Relaxed structures from a DFT study of these cases:
- the reaction Zn* + F* + HI(g) → ZnI* + HF(g) at a top Zn atom (originally bonded to 4 F and 1 O) on fluorinated wurtzite ZnO(10-10), with 11.9 F per nm²
- a top Zn atom (originally bonded to 4 F and 1 O) carrying 1 I (the surface has 1 F fewer) on fluorinated wurtzite ZnO(10-10), with 11.9 F per nm²
- the reaction ZnI* + F* → Zn vacancy + ZnFI(g) at a top Zn atom (originally bonded to 4 F and 1 O) on fluorinated wurtzite ZnO(10-10), with 11.9 F per nm²
- the reaction Zn* + 2 F* → Zn vacancy + ZnF2(g) at a top Zn atom (originally bonded to 4 F and 1 O) on fluorinated wurtzite ZnO(10-10), with 11.9 F per nm²
- the reaction Zn* + 2 F* + HI(g) → Zn vacancy + ZnFI(g) + HF(g) at a top Zn atom (originally bonded to 4 F and 1 O) on fluorinated wurtzite ZnO(10-10), with 11.9 F per nm²
- the reaction Zn* + 2 F* + SiI4(g) → Zn vacancy + ZnFI(g) + SiFI3(g) at a top Zn atom (originally bonded to 4 F and 1 O) on fluorinated wurtzite ZnO(10-10), with 11.9 F per nm²
- the reaction Zn* + F* + SiI4(g) → ZnI* + SiFI3(g) at a top Zn atom (originally bonded to 4 F and 1 O) on fluorinated wurtzite ZnO(10-10), with 11.9 F per nm²

They can include metastable forms and reference structures, such as a clean host or a free molecule. Learned potentials proposed many of the starting structures, and made any amorphous part.

A slab (31 F, 1 I, 48 O and 64 Zn atoms), relaxed in r2SCAN+rVV10 with the first 72 atoms held:
144
Lattice="12.232 0 0 -5.4269 10.9622 0 0 0 32.5" pbc="T T F"
F 7.604 2.604 6
F 3.189 5.344 6
F -1.225 8.085 6
F 6.592 10.825 6
F 5.708 0.108 6.566
F 1.293 2.848 6.566
F 9.11 5.589 6.566
F 4.696 8.329 6.566
Zn 0.763 1.065 7.164
Zn 8.58 3.806 7.164
Zn 4.166 6.546 7.164
Zn -0.249 9.287 7.164
Zn 6.806 1.475 7.353
Zn 2.391 4.216 7.353
Zn -2.023 6.957 7.353
Zn 5.794 9.697 7.353
O 2.419 0.333 7.753
O 10.237 3.073 7.753
O 5.822 5.814 7.753
O 1.407 8.554 7.753
F 8.484 0.379 7.923
F 4.069 3.119 7.923
F -0.345 5.86 7.923
F 7.472 8.6 7.923
O 11.643 0.29 8.563
Zn 10.093 1.431 8.645
O 7.228 3.031 8.563
Zn 5.678 4.171 8.645
O 2.813 5.771 8.563
Zn 1.264 6.912 8.645
O -1.601 8.512 8.563
Zn -3.151 9.652 8.645
Zn 3.641 1.34 8.679
Zn -0.774 4.081 8.679
Zn 7.043 6.822 8.679
Zn 2.629 9.562 8.679
F 5.519 0.695 8.988
F 1.105 3.436 8.988
F 8.922 6.176 8.988
F 4.507 8.917 8.988
Zn 12.2 0.006 10.413
Zn 7.785 2.747 10.413
Zn 3.371 5.487 10.413
Zn -1.044 8.228 10.413
O 9.46 1.704 10.505
O 5.045 4.444 10.505
O 0.63 7.185 10.505
O -3.784 9.925 10.505
O 3.331 1.725 10.573
O -1.083 4.466 10.573
O 6.734 7.206 10.573
O 2.319 9.947 10.573
Zn 6.114 0.017 10.766
Zn 1.699 2.757 10.766
Zn -2.716 5.498 10.766
Zn 5.102 8.238 10.766
Zn 9.171 0.023 11.44
Zn 10.832 2.724 11.447
Zn 4.756 2.763 11.44
Zn 0.342 5.504 11.44
Zn 6.417 5.465 11.447
Zn -4.073 8.244 11.44
Zn 2.002 8.205 11.447
Zn -2.412 10.946 11.447
O 0.27 1.677 11.48
O 6.446 1.766 11.519
O 8.087 4.417 11.48
O 2.031 4.507 11.519
O -2.384 7.247 11.519
O 3.673 7.158 11.48
O -0.742 9.898 11.48
O 5.433 9.988 11.519
O 2.479 0.297 13.342
O 8.662 0.384 13.311
Zn 0.797 1.333 13.348
O 10.297 3.029 13.347
O 4.247 3.131 13.308
O 5.898 5.774 13.347
O -0.164 5.869 13.314
Zn 4.21 6.796 13.34
O 1.465 8.519 13.335
O 7.663 8.599 13.312
Zn -0.214 9.557 13.346
Zn 6.984 1.404 13.373
Zn 2.569 4.15 13.375
Zn 8.614 4.068 13.352
Zn -1.84 6.894 13.375
Zn 5.992 9.629 13.369
Zn 2.911 9.588 14.035
Zn 3.905 1.385 14.063
Zn -0.513 4.123 14.065
Zn 7.354 6.835 14.056
O 5.545 0.345 14.216
O 1.13 3.088 14.21
O 8.99 5.804 14.23
O 4.55 8.558 14.183
O 11.674 0.336 14.331
O 7.257 3.068 14.323
O 2.84 5.823 14.326
O -1.563 8.562 14.333
Zn 9.994 1.365 14.426
Zn 5.586 4.106 14.425
Zn 1.166 6.857 14.417
Zn -3.243 9.591 14.423
F 3.282 2.045 15.838
F 6.757 7.531 15.823
F 2.289 10.197 15.831
F -1.046 4.732 15.887
Zn 1.406 2.74 16.11
Zn 9.316 5.434 16.147
Zn 4.881 8.174 16.065
Zn 0.422 10.933 16.108
Zn 0.086 0.065 16.181
Zn 7.885 2.808 16.187
Zn 3.461 5.554 16.181
Zn -0.933 8.301 16.188
O 9.4 1.624 16.277
O 4.984 4.388 16.259
O 0.639 7.185 16.272
O -3.798 9.889 16.271
F -2.561 7.253 16.849
F 5.274 9.95 16.84
F 6.269 1.743 16.88
F 1.837 4.514 16.899
O 0.194 1.726 17.049
O 7.952 4.503 16.957
O 3.665 7.208 17.038
O -0.787 9.945 17.072
Zn 9.001 0.041 17.431
Zn 4.595 2.84 17.47
Zn 0.273 5.709 17.543
Zn 8.009 8.325 17.471
Zn 6.331 5.212 17.633
Zn 2.032 7.994 17.615
Zn 10.75 2.321 17.697
Zn -2.446 10.663 17.663
F 3.502 1.482 18.272
F 6.887 6.978 18.26
F 2.433 9.748 18.295
F 9.899 0.998 18.834
F 5.411 3.977 18.812
F -3.4 9.438 18.824
F 1.193 6.802 18.863
I -1.392 4.502 19.076

A slab (31 F, 1 I, 48 O and 64 Zn atoms), relaxed in r2SCAN+rVV10 with the first 72 atoms held:
144
Lattice="12.232 0 0 -5.4269 10.9622 0 0 0 32.5" pbc="T T F"
F 7.604 2.604 6
F 3.189 5.344 6
F -1.225 8.085 6
F 6.592 10.825 6
F 5.708 0.108 6.566
F 1.293 2.848 6.566
F 9.11 5.589 6.566
F 4.696 8.329 6.566
Zn 0.763 1.065 7.164
Zn 8.58 3.806 7.164
Zn 4.166 6.546 7.164
Zn -0.249 9.287 7.164
Zn 6.806 1.475 7.353
Zn 2.391 4.216 7.353
Zn -2.023 6.957 7.353
Zn 5.794 9.697 7.353
O 2.419 0.333 7.753
O 10.237 3.073 7.753
O 5.822 5.814 7.753
O 1.407 8.554 7.753
F 8.484 0.379 7.923
F 4.069 3.119 7.923
F -0.345 5.86 7.923
F 7.472 8.6 7.923
O 11.643 0.29 8.563
Zn 10.093 1.431 8.645
O 7.228 3.031 8.563
Zn 5.678 4.171 8.645
O 2.813 5.771 8.563
Zn 1.264 6.912 8.645
O -1.601 8.512 8.563
Zn -3.151 9.652 8.645
Zn 3.641 1.34 8.679
Zn -0.774 4.081 8.679
Zn 7.043 6.822 8.679
Zn 2.629 9.562 8.679
F 5.519 0.695 8.988
F 1.105 3.436 8.988
F 8.922 6.176 8.988
F 4.507 8.917 8.988
Zn 12.2 0.006 10.413
Zn 7.785 2.747 10.413
Zn 3.371 5.487 10.413
Zn -1.044 8.228 10.413
O 9.46 1.704 10.505
O 5.045 4.444 10.505
O 0.63 7.185 10.505
O -3.784 9.925 10.505
O 3.331 1.725 10.573
O -1.083 4.466 10.573
O 6.734 7.206 10.573
O 2.319 9.947 10.573
Zn 6.114 0.017 10.766
Zn 1.699 2.757 10.766
Zn -2.716 5.498 10.766
Zn 5.102 8.238 10.766
Zn 9.171 0.023 11.44
Zn 10.832 2.724 11.447
Zn 4.756 2.763 11.44
Zn 0.342 5.504 11.44
Zn 6.417 5.465 11.447
Zn -4.073 8.244 11.44
Zn 2.002 8.205 11.447
Zn -2.412 10.946 11.447
O 0.27 1.677 11.48
O 6.446 1.766 11.519
O 8.087 4.417 11.48
O 2.031 4.507 11.519
O -2.384 7.247 11.519
O 3.673 7.158 11.48
O -0.742 9.898 11.48
O 5.433 9.988 11.519
O 2.484 0.29 13.345
O 8.663 0.39 13.306
Zn 0.801 1.324 13.346
O 10.296 3.04 13.343
O 4.248 3.132 13.307
Zn 8.608 4.07 13.348
O 5.883 5.775 13.342
O -0.161 5.874 13.305
Zn 4.198 6.804 13.347
O 1.469 8.515 13.339
O 7.659 8.609 13.311
Zn -0.214 9.547 13.349
Zn 6.986 1.411 13.376
Zn 2.571 4.152 13.375
Zn -1.842 6.891 13.377
Zn 5.979 9.626 13.374
Zn 3.915 1.38 14.049
Zn -0.499 4.122 14.043
Zn 2.904 9.597 14.043
Zn 7.316 6.858 14.053
O 5.55 0.342 14.207
O 1.134 3.081 14.209
O 8.954 5.821 14.211
O 4.54 8.56 14.208
O 11.677 0.333 14.33
O 7.254 3.078 14.335
O 2.843 5.816 14.337
Zn 10.001 1.367 14.41
Zn 5.575 4.114 14.429
Zn 1.165 6.854 14.428
O -1.552 8.547 14.351
Zn -3.229 9.579 14.425
F 3.321 2.06 15.828
F -1.08 4.839 15.816
F 6.709 7.514 15.833
F 2.296 10.25 15.82
Zn 1.436 2.705 16.103
Zn 9.251 5.447 16.11
Zn 4.832 8.182 16.103
Zn 0.425 10.931 16.103
Zn 0.091 0.043 16.177
Zn 7.894 2.804 16.188
Zn 3.447 5.55 16.2
Zn -0.915 8.272 16.217
O 9.437 1.653 16.257
O 5 4.408 16.272
O 0.638 7.128 16.29
O -3.798 9.859 16.27
F 6.274 1.747 16.875
F 1.821 4.491 16.889
F -2.551 7.219 16.882
F 5.275 9.955 16.867
O 8.02 4.462 17.047
O 0.246 1.688 17.06
O 3.605 7.208 17.065
O -0.792 9.942 17.055
Zn 9.037 0.106 17.449
Zn 4.603 2.837 17.469
Zn 0.127 5.567 17.469
Zn 8.012 8.309 17.477
Zn 10.806 2.383 17.648
Zn 6.367 5.182 17.651
Zn 1.977 7.956 17.694
Zn -2.447 10.649 17.664
F -1.004 4.166 18.216
F 3.504 1.474 18.258
F 6.903 6.957 18.266
F 2.515 9.757 18.262
F 9.866 1.181 18.827
F 5.414 3.962 18.821
F -3.408 9.434 18.829
I 0.6 6.943 19.631

A molecule (1 F, 1 I and 1 Zn atoms), relaxed in r2SCAN+rVV10:
3
pbc="F F F"
Zn 0.108 0.18 0.009
F 1.002 1.657 0.077
I -1.11 -1.837 -0.086
